Relaxed structures from a DFT study of Cu substituting for Al at the coincidence interface of RuAl(110) with Ti-terminated TiN(111)

They can include metastable forms and reference structures, such as a clean host or a free molecule. Learned potentials proposed many of the starting structures, and made any amorphous part.

A periodic cell (Al77CuN63Ru78Ti84), relaxed in r2SCAN with the first 68 atoms held:
303
Lattice="-2.9827 8.4365 0 -17.8964 -4.2182 0 0.049 0.2962 22.4024" pbc="T T T"
N -12.57 -0.913 18.349
N -15.535 -0.338 18.343
N -14.607 4.693 18.337
N -14.542 -3.151 18.364
N -17.485 -2.55 18.403
N -9.612 -1.518 18.416
N -18.515 0.248 18.357
N -7.617 0.705 18.439
N -10.617 1.309 18.4
N -13.598 1.882 18.378
N -16.556 2.457 18.387
N -19.497 3.048 18.406
N -8.658 3.514 18.415
N -11.647 4.104 18.364
N -3.623 5.074 18.389
N -6.622 5.694 18.447
N -4.571 7.875 18.431
N -4.587 0.071 18.464
N -2.596 2.283 18.455
N -5.631 2.909 18.454
N -9.627 6.313 18.472
Ti -12.896 -2.577 19.523
Ti -15.791 -1.997 19.533
Ti -11.995 2.434 19.497
Ti -0.883 2.808 19.515
Ti -14.958 3.036 19.514
Ti -12.997 5.222 19.54
Ti -4.922 6.165 19.546
Ti -7.98 -0.923 19.558
Ti -10.929 -0.317 19.562
Ti -13.887 0.222 19.587
Ti -2.849 0.608 19.623
Ti -16.855 0.752 19.596
Ti -5.904 1.201 19.615
Ti -8.972 1.828 19.593
Ti -3.946 3.429 19.582
Ti -17.883 3.623 19.553
Ti -7.011 4.033 19.61
Ti -10.038 4.619 19.611
Ti -1.94 5.539 19.564
Ti -7.95 6.827 19.589
Ti -2.895 8.449 19.572
Ru -15.34 4.634 21.64
Ru -18.453 4.808 21.649
Ru -12.335 0.42 21.672
Ru -9.36 0.365 21.673
Ru -15.378 0.53 21.69
Ru -18.414 0.641 21.697
Ru -0.652 0.641 21.748
Ru -12.19 4.625 21.726
Ru -3.452 4.836 21.716
Ru -6.486 0.363 21.788
Ru -9.165 4.659 21.817
Ru -6.302 4.822 21.774
Al -10.859 -1.746 21.929
Al -13.932 -1.593 21.899
Al -17.003 -1.483 21.92
Ru -3.638 0.549 21.852
Al -13.752 2.548 21.922
Al -10.732 2.527 21.921
Al -16.845 2.63 21.941
Al -7.798 2.546 21.99
Al -4.996 2.647 22.024
Al -2.088 2.718 21.974
Al -19.919 2.755 21.967
Al -10.791 6.669 22.092
Al -4.99 6.977 22.1
Al -7.888 6.814 22.215
Al -16.955 -3.953 1.534
Ru -15.447 -1.881 1.534
Ru -12.423 -1.937 1.526
Al -16.935 0.245 1.507
Al -13.907 0.186 1.495
Al -10.907 0.154 1.511
Ru -15.397 2.307 1.542
Al -16.916 4.434 1.489
Al -13.888 4.379 1.505
Al -2.032 4.483 1.544
Ru -9.428 -1.964 1.602
Ru -18.444 -1.842 1.588
Al -7.956 0.173 1.603
Al -2.047 0.268 1.627
Ru -12.383 2.27 1.557
Ru -9.415 2.277 1.602
Ru -6.464 2.311 1.647
Ru -18.426 2.361 1.561
Ru -3.512 2.354 1.634
Al -10.884 4.365 1.602
Al -4.969 4.451 1.625
Ru -3.509 6.599 1.639
Al -5.017 0.218 1.68
Al -7.903 4.405 1.667
Ru -9.44 6.493 1.736
Ru -6.461 6.566 1.741
Al -13.922 -1.905 3.644
Ru -18.42 0.221 3.645
Ru -15.421 0.206 3.607
Ru -12.414 0.194 3.62
Ru -18.403 4.437 3.633
Ru -15.413 4.415 3.62
Al -16.92 -1.893 3.679
Al -10.937 -1.916 3.682
Ru -9.442 0.192 3.678
Ru -0.51 0.229 3.695
Al -19.894 2.334 3.723
Al -16.917 2.319 3.66
Al -13.914 2.304 3.66
Al -10.923 2.305 3.712
Al -2.012 2.328 3.744
Ru -12.429 4.405 3.669
Ru -9.44 4.41 3.741
Ru -3.488 4.443 3.712
Ru -6.476 0.202 3.752
Ru -3.497 0.221 3.761
Al -7.953 2.311 3.769
Al -4.982 2.323 3.784
Ru -6.456 4.426 3.759
Al -10.952 6.52 3.781
Al -7.956 6.534 3.838
Al -4.966 6.548 3.811
Al -16.92 0.192 5.705
Al -13.927 0.206 5.678
Al -10.917 0.22 5.749
Al -16.904 4.418 5.734
Ru -18.394 -1.924 5.821
Ru -15.408 -1.917 5.759
Ru -12.424 -1.895 5.765
Ru -9.462 -1.888 5.834
Al -7.965 0.218 5.835
Al -1.984 0.197 5.839
Ru -18.397 2.298 5.804
Ru -15.429 2.31 5.76
Ru -12.442 2.328 5.784
Al -19.876 4.413 5.774
Al -13.931 4.429 5.751
Al -10.956 4.437 5.811
Al -1.991 4.407 5.793
Al -4.991 0.21 5.888
Ru -9.453 2.333 5.859
Ru -6.473 2.321 5.907
Ru -3.486 2.303 5.886
Al -7.971 4.435 5.862
Al -4.971 4.421 5.857
Ru -9.462 6.549 5.9
Ru -6.463 6.535 5.911
Ru -3.466 6.519 5.869
Al -13.885 -1.915 7.834
Ru -15.422 0.173 7.775
Ru -12.437 0.245 7.782
Al -13.985 2.332 7.848
Al -16.857 -1.964 7.891
Al -10.941 -1.867 7.904
Ru -18.375 0.144 7.877
Ru -0.46 0.147 7.929
Ru -9.432 0.26 7.945
Al -16.915 2.289 7.892
Al -10.995 2.367 7.914
Ru -18.373 4.386 7.88
Ru -15.42 4.431 7.867
Ru -12.472 4.455 7.911
Ru -6.516 0.233 8.022
Ru -3.462 0.189 7.985
Al -19.854 2.258 7.971
Al -4.979 2.301 8.032
Al -1.948 2.259 7.981
Al -7.997 2.359 8.034
Ru -6.49 4.438 7.981
Ru -3.462 4.379 7.953
Ru -9.502 4.466 7.967
Al -4.95 6.5 8.006
Al -10.979 6.567 7.992
Al -7.98 6.56 8.018
Al -13.945 0.219 9.7
Al -16.842 0.058 9.821
Al -11.034 0.372 9.826
Al -19.746 4.321 9.943
Al -1.917 4.288 9.948
Al -16.834 4.389 9.891
Al -14.03 4.493 9.922
Al -1.851 0.09 9.998
Al -4.928 0.204 10.027
Al -4.989 4.417 9.974
Al -11.114 4.507 9.996
Al -8.091 4.506 9.998
Ru -15.21 -1.951 10.064
Ru -12.362 -1.764 10.123
Ru -15.53 2.214 10.143
Ru -12.674 2.374 10.093
Ru -18.203 -2.037 10.169
Ru -9.485 -1.748 10.22
Cu -8.005 0.366 10.16
Ru -18.381 2.202 10.199
Ru -9.648 2.419 10.184
Ru -3.422 6.401 10.218
Ru -6.458 6.518 10.224
Ru -9.519 6.638 10.232
Ru -3.382 2.238 10.266
Ru -6.506 2.422 10.291
Ti -12.957 -2.58 12.298
Ti -16.007 -1.987 12.293
Ti -7.924 -1.062 12.324
Ti -13.891 0.234 12.324
Ti -11.796 2.44 12.297
Ti -1.044 2.827 12.344
Ti -14.827 3.026 12.303
Ti -17.895 3.631 12.333
Ti -12.865 5.237 12.308
Ti -2.001 5.737 12.349
Ti -4.981 6.306 12.319
Ti -7.951 6.833 12.318
Ti -10.88 -0.453 12.355
Ti -3.061 0.616 12.382
Ti -16.916 0.895 12.368
Ti -5.949 1.207 12.398
Ti -8.835 1.831 12.359
Ti -3.954 3.433 12.361
Ti -6.87 4.015 12.391
Ti -9.841 4.622 12.408
Ti -3.06 8.468 12.401
N -12.21 0.746 13.44
N -16.26 -3.661 13.461
N -11.238 -2.084 13.472
N -14.269 -1.448 13.451
N -17.267 -0.816 13.485
N -9.239 0.138 13.489
N -1.37 1.171 13.513
N -15.215 1.365 13.468
N -18.215 1.984 13.526
N -10.189 2.955 13.543
N -13.178 3.546 13.492
N -2.339 4.01 13.508
N -16.208 4.15 13.458
N -5.279 4.6 13.527
N -8.238 5.173 13.53
N -11.221 5.748 13.5
N -6.286 -0.466 13.553
N -4.309 1.77 13.552
N -7.233 2.365 13.577
N -3.323 6.809 13.559
N -6.304 7.393 13.57
Ti -14.588 -3.133 14.643
Ti -17.564 -2.519 14.688
Ti -9.571 -1.541 14.693
Ti -12.572 -0.928 14.672
Ti -15.572 -0.319 14.668
Ti -18.567 0.303 14.702
Ti -7.614 0.674 14.734
Ti -10.568 1.278 14.688
Ti -13.54 1.864 14.654
Ti -2.645 2.298 14.721
Ti -16.532 2.494 14.677
Ti -19.525 3.116 14.708
Ti -11.565 4.099 14.716
Ti -14.567 4.703 14.67
Ti -3.639 5.134 14.717
Ti -6.617 5.711 14.722
Ti -9.581 6.3 14.722
Ti -4.632 7.932 14.748
Ti -4.642 0.083 14.771
Ti -5.607 2.894 14.759
Ti -8.57 3.497 14.759
N -12.905 -2.604 15.907
N -15.883 -2.003 15.922
N -10.92 -0.39 15.931
N -13.901 0.209 15.908
N -16.88 0.808 15.927
N -11.911 2.417 15.93
N -14.893 3.016 15.914
N -17.873 3.627 15.931
N -12.907 5.237 15.932
N -7.934 -0.99 15.976
N -2.972 0.624 15.993
N -5.949 1.225 16.006
N -8.928 1.822 15.974
N -0.977 2.824 15.955
N -3.964 3.431 15.983
N -6.944 4.043 15.998
N -9.925 4.643 15.976
N -1.971 5.638 15.958
N -4.958 6.249 15.987
N -7.937 6.849 16.003
N -2.964 8.452 15.96
Ti -14.213 -1.465 17.144
Ti -13.266 3.557 17.147
Ti -11.239 -2.057 17.169
Ti -17.206 -0.875 17.168
Ti -6.282 -0.45 17.238
Ti -9.28 0.165 17.211
Ti -12.26 0.76 17.181
Ti -1.291 1.14 17.228
Ti -15.221 1.346 17.189
Ti -18.197 1.922 17.198
Ti -7.271 2.356 17.239
Ti -10.273 2.963 17.189
Ti -2.312 3.941 17.208
Ti -16.23 4.163 17.156
Ti -5.305 4.565 17.236
Ti -19.193 4.76 17.193
Ti -11.269 5.781 17.222
Ti -3.27 6.755 17.213
Ti -6.266 7.377 17.246
Ti -4.267 1.754 17.272
Ti -8.297 5.194 17.255

A periodic cell (Al77CuN63Ru78Ti84), relaxed in r2SCAN with the first 68 atoms held:
303
Lattice="-2.9827 8.4365 0 -17.8964 -4.2182 0 0.049 0.2962 22.4024" pbc="T T T"
N -12.57 -0.913 18.349
N -15.535 -0.338 18.343
N -14.607 4.693 18.337
N -14.542 -3.151 18.364
N -17.485 -2.55 18.403
N -9.612 -1.518 18.416
N -18.515 0.248 18.357
N -7.617 0.705 18.439
N -10.617 1.309 18.4
N -13.598 1.882 18.378
N -16.556 2.457 18.387
N -19.497 3.048 18.406
N -8.658 3.514 18.415
N -11.647 4.104 18.364
N -3.623 5.074 18.389
N -6.622 5.694 18.447
N -4.571 7.875 18.431
N -4.587 0.071 18.464
N -2.596 2.283 18.455
N -5.631 2.909 18.454
N -9.627 6.313 18.472
Ti -12.896 -2.577 19.523
Ti -15.791 -1.997 19.533
Ti -11.995 2.434 19.497
Ti -0.883 2.808 19.515
Ti -14.958 3.036 19.514
Ti -12.997 5.222 19.54
Ti -4.922 6.165 19.546
Ti -7.98 -0.923 19.558
Ti -10.929 -0.317 19.562
Ti -13.887 0.222 19.587
Ti -2.849 0.608 19.623
Ti -16.855 0.752 19.596
Ti -5.904 1.201 19.615
Ti -8.972 1.828 19.593
Ti -3.946 3.429 19.582
Ti -17.883 3.623 19.553
Ti -7.011 4.033 19.61
Ti -10.038 4.619 19.611
Ti -1.94 5.539 19.564
Ti -7.95 6.827 19.589
Ti -2.895 8.449 19.572
Ru -15.34 4.634 21.64
Ru -18.453 4.808 21.649
Ru -12.335 0.42 21.672
Ru -9.36 0.365 21.673
Ru -15.378 0.53 21.69
Ru -18.414 0.641 21.697
Ru -0.652 0.641 21.748
Ru -12.19 4.625 21.726
Ru -3.452 4.836 21.716
Ru -6.486 0.363 21.788
Ru -9.165 4.659 21.817
Ru -6.302 4.822 21.774
Al -10.859 -1.746 21.929
Al -13.932 -1.593 21.899
Al -17.003 -1.483 21.92
Ru -3.638 0.549 21.852
Al -13.752 2.548 21.922
Al -10.732 2.527 21.921
Al -16.845 2.63 21.941
Al -7.798 2.546 21.99
Al -4.996 2.647 22.024
Al -2.088 2.718 21.974
Al -19.919 2.755 21.967
Al -10.791 6.669 22.092
Al -4.99 6.977 22.1
Al -7.888 6.814 22.215
Al -16.955 -3.949 1.533
Ru -15.447 -1.878 1.535
Ru -12.424 -1.934 1.527
Al -16.937 0.248 1.507
Al -13.909 0.188 1.492
Al -10.906 0.156 1.506
Ru -15.398 2.31 1.544
Al -16.917 4.437 1.491
Al -13.888 4.38 1.505
Al -2.031 4.486 1.543
Ru -9.429 -1.962 1.602
Ru -18.443 -1.839 1.587
Al -7.957 0.175 1.6
Al -2.044 0.271 1.624
Ru -12.384 2.27 1.556
Ru -9.414 2.28 1.6
Ru -6.463 2.313 1.645
Ru -18.425 2.367 1.561
Ru -3.511 2.357 1.633
Al -10.884 4.366 1.598
Al -4.967 4.454 1.622
Ru -3.508 6.601 1.639
Al -5.016 0.22 1.677
Al -7.902 4.406 1.663
Ru -9.44 6.495 1.734
Ru -6.46 6.568 1.741
Al -13.923 -1.901 3.649
Ru -18.42 0.228 3.646
Ru -15.425 0.21 3.607
Ru -12.415 0.194 3.612
Ru -18.406 4.446 3.635
Ru -15.411 4.423 3.621
Al -16.916 -1.887 3.684
Al -10.938 -1.912 3.686
Ru -9.441 0.196 3.672
Ru -6.476 0.206 3.746
Ru -0.508 0.234 3.694
Al -19.893 2.34 3.722
Al -16.916 2.326 3.659
Al -13.917 2.309 3.657
Al -10.924 2.308 3.705
Al -2.008 2.333 3.74
Ru -12.428 4.406 3.666
Ru -9.441 4.415 3.733
Ru -3.486 4.448 3.71
Ru -3.493 0.225 3.754
Al -7.952 2.316 3.762
Al -4.979 2.328 3.779
Ru -6.455 4.435 3.753
Al -10.955 6.525 3.779
Al -7.956 6.54 3.838
Al -4.963 6.553 3.81
Al -16.925 0.198 5.697
Al -13.926 0.219 5.66
Al -10.928 0.223 5.726
Al -16.907 4.421 5.726
Al -13.93 4.436 5.745
Ru -18.388 -1.919 5.816
Ru -15.385 -1.906 5.794
Ru -12.437 -1.89 5.788
Ru -9.465 -1.882 5.833
Al -7.966 0.225 5.828
Al -1.98 0.204 5.835
Ru -18.401 2.304 5.806
Ru -15.43 2.316 5.765
Ru -12.44 2.334 5.783
Ru -9.456 2.344 5.846
Al -19.872 4.423 5.772
Al -10.96 4.445 5.807
Al -1.991 4.41 5.793
Al -4.979 0.216 5.869
Ru -6.472 2.331 5.894
Ru -3.479 2.308 5.878
Al -7.97 4.443 5.854
Al -4.966 4.426 5.853
Ru -6.461 6.54 5.908
Ru -3.462 6.525 5.869
Ru -9.469 6.555 5.897
Ru -15.422 0.17 7.748
Ru -12.453 0.241 7.756
Al -13.986 2.342 7.849
Ru -15.432 4.447 7.848
Al -16.858 -1.963 7.894
Cu -13.876 -1.896 7.891
Al -10.949 -1.862 7.915
Ru -0.454 0.148 7.926
Ru -18.371 0.151 7.875
Ru -9.477 0.277 7.906
Al -16.916 2.293 7.893
Al -11.003 2.382 7.914
Ru -18.361 4.402 7.872
Ru -12.476 4.466 7.91
Ru -6.482 0.249 7.985
Ru -3.453 0.19 7.98
Al -19.849 2.264 7.972
Al -4.966 2.314 8.023
Al -1.946 2.263 7.976
Al -7.998 2.37 8.007
Ru -6.488 4.441 7.97
Ru -3.456 4.387 7.952
Ru -9.506 4.476 7.956
Al -4.949 6.501 8.007
Al -10.982 6.592 7.999
Al -7.98 6.561 8.02
Al -13.954 0.215 9.681
Al -16.834 0.063 9.81
Al -11.053 0.376 9.811
Al -19.744 4.32 9.935
Al -1.917 4.287 9.946
Al -16.835 4.399 9.883
Al -14.042 4.498 9.914
Al -1.849 0.092 9.995
Al -4.924 0.202 10.015
Al -7.998 0.355 9.982
Al -4.993 4.416 9.972
Al -11.109 4.517 9.991
Al -8.087 4.497 9.99
Ru -15.228 -1.954 10.071
Ru -12.374 -1.753 10.136
Ru -15.528 2.22 10.141
Ru -12.674 2.381 10.095
Ru -18.203 -2.033 10.171
Ru -9.499 -1.754 10.241
Ru -18.379 2.2 10.201
Ru -9.651 2.417 10.186
Ru -3.42 6.403 10.217
Ru -6.46 6.515 10.224
Ru -9.506 6.625 10.242
Ru -3.384 2.239 10.267
Ru -6.499 2.411 10.272
Ti -12.943 -2.583 12.296
Ti -15.999 -1.988 12.298
Ti -13.887 0.23 12.316
Ti -11.799 2.437 12.302
Ti -1.043 2.824 12.343
Ti -14.824 3.022 12.302
Ti -17.891 3.626 12.331
Ti -12.867 5.227 12.318
Ti -2 5.735 12.348
Ti -4.983 6.303 12.319
Ti -7.95 6.833 12.327
Ti -7.925 -1.064 12.351
Ti -10.875 -0.456 12.353
Ti -3.063 0.615 12.38
Ti -16.915 0.892 12.362
Ti -5.956 1.196 12.392
Ti -8.839 1.833 12.374
Ti -3.953 3.431 12.362
Ti -6.879 4.019 12.4
Ti -9.843 4.622 12.415
Ti -3.058 8.466 12.399
N -14.265 -1.451 13.449
N -12.211 0.741 13.439
N -11.236 -2.084 13.476
N -17.268 -0.817 13.483
N -9.241 0.136 13.496
N -1.369 1.169 13.512
N -15.214 1.361 13.465
N -18.214 1.981 13.524
N -10.19 2.952 13.548
N -13.179 3.54 13.496
N -2.339 4.008 13.508
N -16.207 4.145 13.459
N -5.281 4.597 13.526
N -19.242 4.77 13.459
N -8.239 5.173 13.535
N -11.22 5.746 13.512
N -6.284 -0.469 13.564
N -4.311 1.769 13.55
N -7.229 2.363 13.576
N -3.322 6.807 13.557
N -6.302 7.392 13.572
Ti -14.587 -3.137 14.642
Ti -17.562 -2.52 14.688
Ti -9.573 -1.545 14.699
Ti -12.574 -0.93 14.672
Ti -15.573 -0.32 14.667
Ti -18.567 0.302 14.7
Ti -7.613 0.677 14.742
Ti -10.568 1.275 14.689
Ti -13.541 1.861 14.653
Ti -2.643 2.296 14.722
Ti -16.533 2.49 14.675
Ti -19.524 3.115 14.707
Ti -11.565 4.093 14.723
Ti -14.567 4.699 14.671
Ti -3.64 5.134 14.716
Ti -6.615 5.71 14.725
Ti -9.576 6.296 14.731
Ti -4.632 7.931 14.748
Ti -4.641 0.084 14.77
Ti -5.606 2.893 14.759
Ti -8.571 3.498 14.765
N -12.905 -2.606 15.906
N -15.883 -2.004 15.921
N -10.921 -0.391 15.933
N -13.902 0.207 15.908
N -16.88 0.807 15.926
N -11.912 2.414 15.932
N -14.894 3.013 15.914
N -17.873 3.625 15.931
N -12.909 5.235 15.935
N -7.934 -0.99 15.979
N -2.971 0.623 15.993
N -5.948 1.224 16.006
N -8.928 1.82 15.977
N -0.977 2.823 15.954
N -3.963 3.43 15.983
N -6.943 4.042 15.999
N -9.926 4.641 15.98
N -1.97 5.637 15.957
N -4.957 6.249 15.988
N -7.935 6.849 16.005
N -2.964 8.452 15.96
Ti -14.213 -1.466 17.143
Ti -13.266 3.557 17.148
Ti -11.24 -2.057 17.17
Ti -17.205 -0.875 17.167
Ti -6.282 -0.45 17.24
Ti -9.281 0.164 17.213
Ti -12.26 0.759 17.182
Ti -1.291 1.14 17.228
Ti -15.221 1.345 17.189
Ti -18.197 1.922 17.197
Ti -7.27 2.356 17.241
Ti -10.272 2.962 17.189
Ti -2.312 3.941 17.207
Ti -16.231 4.163 17.155
Ti -5.304 4.565 17.237
Ti -19.194 4.759 17.193
Ti -11.268 5.78 17.224
Ti -3.269 6.755 17.213
Ti -6.265 7.377 17.246
Ti -4.267 1.754 17.271
Ti -8.296 5.193 17.258

A periodic cell (Al77CuN63Ru78Ti84), relaxed in r2SCAN with the first 68 atoms held:
303
Lattice="-2.9827 8.4365 0 -17.8964 -4.2182 0 0.049 0.2962 22.4024" pbc="T T T"
N -12.57 -0.913 18.349
N -15.535 -0.338 18.343
N -14.607 4.693 18.337
N -14.542 -3.151 18.364
N -17.485 -2.55 18.403
N -9.612 -1.518 18.416
N -18.515 0.248 18.357
N -7.617 0.705 18.439
N -10.617 1.309 18.4
N -13.598 1.882 18.378
N -16.556 2.457 18.387
N -19.497 3.048 18.406
N -8.658 3.514 18.415
N -11.647 4.104 18.364
N -3.623 5.074 18.389
N -6.622 5.694 18.447
N -4.571 7.875 18.431
N -4.587 0.071 18.464
N -2.596 2.283 18.455
N -5.631 2.909 18.454
N -9.627 6.313 18.472
Ti -12.896 -2.577 19.523
Ti -15.791 -1.997 19.533
Ti -11.995 2.434 19.497
Ti -0.883 2.808 19.515
Ti -14.958 3.036 19.514
Ti -12.997 5.222 19.54
Ti -4.922 6.165 19.546
Ti -7.98 -0.923 19.558
Ti -10.929 -0.317 19.562
Ti -13.887 0.222 19.587
Ti -2.849 0.608 19.623
Ti -16.855 0.752 19.596
Ti -5.904 1.201 19.615
Ti -8.972 1.828 19.593
Ti -3.946 3.429 19.582
Ti -17.883 3.623 19.553
Ti -7.011 4.033 19.61
Ti -10.038 4.619 19.611
Ti -1.94 5.539 19.564
Ti -7.95 6.827 19.589
Ti -2.895 8.449 19.572
Ru -15.34 4.634 21.64
Ru -18.453 4.808 21.649
Ru -12.335 0.42 21.672
Ru -9.36 0.365 21.673
Ru -15.378 0.53 21.69
Ru -18.414 0.641 21.697
Ru -0.652 0.641 21.748
Ru -12.19 4.625 21.726
Ru -3.452 4.836 21.716
Ru -6.486 0.363 21.788
Ru -9.165 4.659 21.817
Ru -6.302 4.822 21.774
Al -10.859 -1.746 21.929
Al -13.932 -1.593 21.899
Al -17.003 -1.483 21.92
Ru -3.638 0.549 21.852
Al -13.752 2.548 21.922
Al -10.732 2.527 21.921
Al -16.845 2.63 21.941
Al -7.798 2.546 21.99
Al -4.996 2.647 22.024
Al -2.088 2.718 21.974
Al -19.919 2.755 21.967
Al -10.791 6.669 22.092
Al -4.99 6.977 22.1
Al -7.888 6.814 22.215
Al -16.954 -3.951 1.534
Ru -15.447 -1.88 1.533
Ru -12.423 -1.935 1.527
Al -16.933 0.246 1.51
Al -13.909 0.187 1.494
Al -10.907 0.156 1.51
Ru -15.397 2.309 1.543
Al -16.917 4.435 1.489
Al -13.888 4.38 1.508
Al -2.031 4.485 1.544
Ru -9.429 -1.962 1.603
Ru -18.444 -1.84 1.587
Al -7.957 0.174 1.604
Al -2.047 0.269 1.624
Ru -12.385 2.272 1.558
Ru -9.416 2.279 1.602
Ru -6.465 2.313 1.647
Ru -18.425 2.362 1.562
Ru -3.512 2.356 1.634
Al -10.885 4.367 1.602
Al -4.968 4.453 1.624
Ru -3.509 6.6 1.639
Al -5.02 0.219 1.681
Al -7.905 4.406 1.667
Ru -9.442 6.494 1.735
Ru -6.461 6.567 1.741
Al -13.925 -1.903 3.643
Ru -18.418 0.225 3.647
Ru -15.419 0.211 3.612
Ru -12.42 0.196 3.616
Ru -18.404 4.439 3.634
Ru -15.414 4.422 3.623
Al -16.919 -1.889 3.678
Al -10.935 -1.915 3.683
Ru -9.442 0.195 3.678
Ru -0.511 0.233 3.694
Al -19.894 2.337 3.723
Al -16.914 2.323 3.662
Al -13.915 2.309 3.664
Al -10.925 2.306 3.712
Al -2.01 2.332 3.742
Ru -12.428 4.405 3.673
Ru -9.442 4.411 3.741
Ru -3.488 4.446 3.711
Ru -6.483 0.206 3.756
Ru -3.496 0.225 3.755
Al -7.957 2.315 3.768
Al -4.983 2.327 3.782
Ru -6.458 4.434 3.756
Al -10.954 6.523 3.78
Al -7.961 6.539 3.838
Al -4.965 6.552 3.81
Al -16.918 0.197 5.71
Al -13.917 0.209 5.692
Al -10.929 0.22 5.732
Al -16.905 4.421 5.734
Ru -18.393 -1.919 5.82
Ru -15.408 -1.911 5.76
Ru -12.428 -1.893 5.763
Ru -9.458 -1.884 5.836
Al -1.985 0.203 5.837
Ru -18.397 2.302 5.805
Ru -15.427 2.312 5.767
Ru -12.441 2.326 5.793
Al -19.876 4.417 5.773
Al -13.929 4.432 5.753
Al -10.962 4.441 5.813
Al -1.991 4.412 5.793
Al -7.984 0.226 5.854
Al -4.983 0.217 5.873
Ru -9.46 2.336 5.862
Ru -6.477 2.329 5.899
Ru -3.484 2.31 5.881
Al -7.974 4.441 5.859
Al -4.97 4.426 5.854
Ru -6.466 6.54 5.907
Ru -3.467 6.524 5.869
Ru -9.469 6.556 5.902
Al -13.883 -1.907 7.83
Ru -15.414 0.179 7.781
Ru -12.401 0.246 7.799
Al -16.856 -1.957 7.89
Al -10.946 -1.886 7.9
Ru -18.373 0.147 7.879
Ru -0.46 0.153 7.927
Al -16.918 2.29 7.893
Al -13.975 2.331 7.854
Al -11 2.379 7.945
Ru -18.373 4.392 7.88
Ru -15.425 4.425 7.865
Ru -12.473 4.463 7.92
Ru -3.46 0.195 7.983
Ru -9.524 0.266 7.952
Ru -6.491 0.252 7.991
Al -19.853 2.264 7.971
Al -4.97 2.316 8.024
Al -1.949 2.265 7.98
Al -8.011 2.364 8.012
Ru -6.491 4.441 7.97
Ru -3.46 4.389 7.953
Ru -9.506 4.486 7.966
Al -4.953 6.504 8.006
Al -10.987 6.601 7.998
Al -7.979 6.568 8.021
Al -13.92 0.23 9.703
Al -16.841 0.064 9.821
Al -19.746 4.328 9.942
Al -1.918 4.292 9.948
Al -16.838 4.395 9.89
Al -14.044 4.496 9.925
Al -1.849 0.095 9.996
Al -4.925 0.208 10.019
Cu -11.06 0.395 9.997
Al -8.011 0.372 9.998
Al -4.994 4.422 9.972
Al -11.112 4.539 9.998
Al -8.081 4.515 9.992
Ru -15.212 -1.94 10.059
Ru -12.365 -1.763 10.104
Ru -15.531 2.217 10.141
Ru -12.667 2.393 10.104
Ru -18.202 -2.031 10.167
Ru -9.516 -1.731 10.24
Ru -18.381 2.209 10.199
Ru -9.646 2.455 10.199
Ru -3.422 6.405 10.218
Ru -6.461 6.522 10.224
Ru -9.509 6.641 10.242
Ru -3.386 2.242 10.267
Ru -6.493 2.42 10.27
Ti -12.946 -2.582 12.278
Ti -16.004 -1.988 12.29
Ti -10.867 -0.459 12.31
Ti -13.891 0.234 12.325
Ti -11.795 2.434 12.292
Ti -1.044 2.827 12.343
Ti -14.825 3.025 12.301
Ti -17.893 3.629 12.333
Ti -12.86 5.227 12.312
Ti -2.001 5.737 12.35
Ti -4.982 6.305 12.32
Ti -7.949 6.833 12.329
Ti -7.921 -1.062 12.351
Ti -3.063 0.616 12.381
Ti -16.915 0.894 12.368
Ti -5.957 1.197 12.391
Ti -8.839 1.836 12.374
Ti -3.954 3.432 12.361
Ti -6.877 4.019 12.398
Ti -9.842 4.619 12.413
Ti -3.059 8.467 12.4
N -14.266 -1.451 13.444
N -12.208 0.74 13.433
N -16.259 -3.662 13.46
N -11.237 -2.085 13.464
N -17.266 -0.818 13.483
N -9.246 0.135 13.49
N -1.369 1.17 13.512
N -15.216 1.364 13.468
N -18.215 1.983 13.526
N -10.189 2.952 13.548
N -13.178 3.543 13.493
N -2.34 4.009 13.508
N -16.206 4.151 13.455
N -5.281 4.599 13.527
N -8.238 5.173 13.535
N -11.219 5.746 13.509
N -6.284 -0.469 13.564
N -4.311 1.77 13.55
N -7.23 2.363 13.574
N -3.323 6.809 13.558
N -6.302 7.393 13.572
Ti -14.586 -3.132 14.64
Ti -17.563 -2.52 14.687
Ti -9.575 -1.543 14.692
Ti -12.57 -0.932 14.662
Ti -15.571 -0.319 14.667
Ti -18.567 0.303 14.701
Ti -7.613 0.678 14.743
Ti -10.571 1.272 14.681
Ti -13.542 1.864 14.655
Ti -2.643 2.298 14.722
Ti -16.532 2.492 14.676
Ti -19.524 3.117 14.707
Ti -11.565 4.092 14.72
Ti -14.569 4.699 14.668
Ti -3.64 5.134 14.716
Ti -6.616 5.71 14.725
Ti -9.578 6.296 14.73
Ti -4.632 7.932 14.748
Ti -4.643 0.085 14.77
Ti -5.607 2.894 14.758
Ti -8.572 3.499 14.765
N -12.904 -2.604 15.903
N -15.882 -2.003 15.92
N -10.921 -0.391 15.928
N -13.9 0.206 15.906
N -16.88 0.808 15.927
N -11.911 2.413 15.93
N -14.893 3.015 15.913
N -17.873 3.627 15.93
N -12.91 5.237 15.932
N -7.935 -0.99 15.977
N -2.972 0.624 15.993
N -5.949 1.225 16.007
N -8.929 1.82 15.976
N -0.977 2.823 15.954
N -3.964 3.431 15.982
N -6.943 4.042 15.999
N -9.926 4.642 15.979
N -1.971 5.638 15.957
N -4.957 6.249 15.988
N -7.936 6.849 16.005
N -2.964 8.452 15.96
Ti -14.212 -1.465 17.143
Ti -13.266 3.557 17.147
Ti -11.241 -2.057 17.168
Ti -17.205 -0.875 17.167
Ti -6.282 -0.45 17.24
Ti -9.281 0.164 17.211
Ti -12.26 0.759 17.18
Ti -1.291 1.14 17.228
Ti -15.221 1.346 17.188
Ti -18.197 1.922 17.198
Ti -7.27 2.356 17.241
Ti -10.273 2.962 17.188
Ti -2.313 3.941 17.207
Ti -16.23 4.163 17.154
Ti -5.304 4.565 17.237
Ti -19.193 4.76 17.193
Ti -11.269 5.78 17.222
Ti -3.269 6.755 17.213
Ti -6.265 7.378 17.247
Ti -4.268 1.754 17.271
Ti -8.297 5.193 17.258
